Relaxed crystal structures

La2Ti3O9 (C2/m), relaxed in r2SCAN:
{"group": "C2/m", "cell": {"a": 16.408, "b": 5.463, "c": 9.528, "beta": 125}, "sites": [["La", "2a", 0, 0, 0], ["La", "2d", 0, 0.5, 0.5], ["La", "4i", 0.1683, 0, 0.5017], ["Ti", "4i", 0.0907, 0, 0.76], ["Ti", "4i", 0.2477, 0, 0.2323], ["Ti", "4i", 0.4182, 0, 0.7553], ["O", "2b", 0, 0.5, 0], ["O", "2c", 0, 0, 0.5], ["O", "4i", 0.1543, 0, 0.9972], ["O", "4i", 0.3293, 0, 0.5001], ["O", "8j", 0.0083, 0.242, 0.2669], ["O", "8j", 0.1591, 0.2511, 0.7263], ["O", "8j", 0.1665, 0.2397, 0.2588]]}

LaTiClF6 (P63/mmc), relaxed in r2SCAN:
{"group": "P6_3/mmc", "cell": {"a": 5.448, "c": 11.503}, "sites": [["La", "2c", "1/3", "2/3", 0.25], ["Cl", "2d", "2/3", "1/3", 0.25], ["Ti", "2a", 0, 0, 0], ["F", "12k", 0.1596, 0.3192, 0.0957]]}

LaTiClF6 (P21/m), relaxed in r2SCAN:
{"group": "P2_1/m", "cell": {"a": 6.369, "b": 5.45, "c": 8.475, "beta": 97.79}, "sites": [["La", "2e", 0.1972, 0.25, 0.1958], ["Ti", "2e", 0.2828, 0.25, 0.7083], ["Cl", "2e", 0.8273, 0.25, 0.9566], ["F", "2e", 0.2593, 0.25, 0.4864], ["F", "2e", 0.3172, 0.25, 0.9318], ["F", "4f", 0.0716, 0.0099, 0.7012], ["F", "4f", 0.4915, 0.0056, 0.716]]}

LaTiClF6 (Pnma), relaxed in r2SCAN:
{"group": "Pnma", "cell": {"a": 12.772, "b": 5.434, "c": 8.459}, "sites": [["La", "4c", 0.0983, 0.25, 0.1763], ["Cl", "4c", 0.9178, 0.25, 0.9752], ["Ti", "4c", 0.1401, 0.25, 0.6819], ["F", "4c", 0.1539, 0.25, 0.9021], ["F", "4c", 0.1404, 0.25, 0.4595], ["F", "8d", 0.0339, 0.4881, 0.688], ["F", "8d", 0.2413, 0.4993, 0.6831]]}

KLaTiOF6 (P21), relaxed in r2SCAN:
{"group": "P2_1", "cell": {"a": 6.189, "b": 5.89, "c": 8.301, "beta": 100.97}, "sites": [["La", "2a", 0.3318, 0.25, 0.3284], ["Ti", "2a", 0.8007, 0.7374, 0.2028], ["K", "2a", 0.7542, 0.2357, -0.0068], ["O", "2a", 0.7601, 0.7434, 0.9931], ["F", "2a", 0.0246, 0.5035, 0.219], ["F", "2a", 0.0309, 0.9671, 0.2313], ["F", "2a", 0.5887, 0.4933, 0.2048], ["F", "2a", 0.5744, 0.9615, 0.2149], ["F", "2a", 0.8489, 0.7176, 0.4503], ["F", "2a", 0.4055, 0.6025, 0.4624]]}

LaTiClF6 (P4/nmm), relaxed in r2SCAN:
{"group": "P4/nmm", "origin": 2, "cell": {"a": 5.692, "c": 8.743}, "sites": [["Cl", "2a", 0.75, 0.25, 0], ["La", "2c", 0.25, 0.25, 0.173], ["Ti", "2c", 0.25, 0.25, 0.6877], ["F", "2c", 0.25, 0.25, 0.9043], ["F", "2c", 0.25, 0.25, 0.4813], ["F", "8j", 0.5171, 0.5171, 0.2987]]}

LaTiF7 (P21), relaxed in r2SCAN:
{"group": "P2_1", "cell": {"a": 6.248, "b": 5.583, "c": 8.306, "beta": 101.85}, "sites": [["La", "2a", 0.3357, 0.25, 0.3132], ["Ti", "2a", 0.8055, 0.737, 0.2196], ["F", "2a", 0.7616, 0.749, 0.9912], ["F", "2a", 0.0255, 0.5089, 0.2226], ["F", "2a", 0.0203, 0.9765, 0.2395], ["F", "2a", 0.606, 0.483, 0.2045], ["F", "2a", 0.5788, 0.9568, 0.2146], ["F", "2a", 0.8489, 0.7207, 0.4494], ["F", "2a", 0.4135, 0.6084, 0.4618]]}
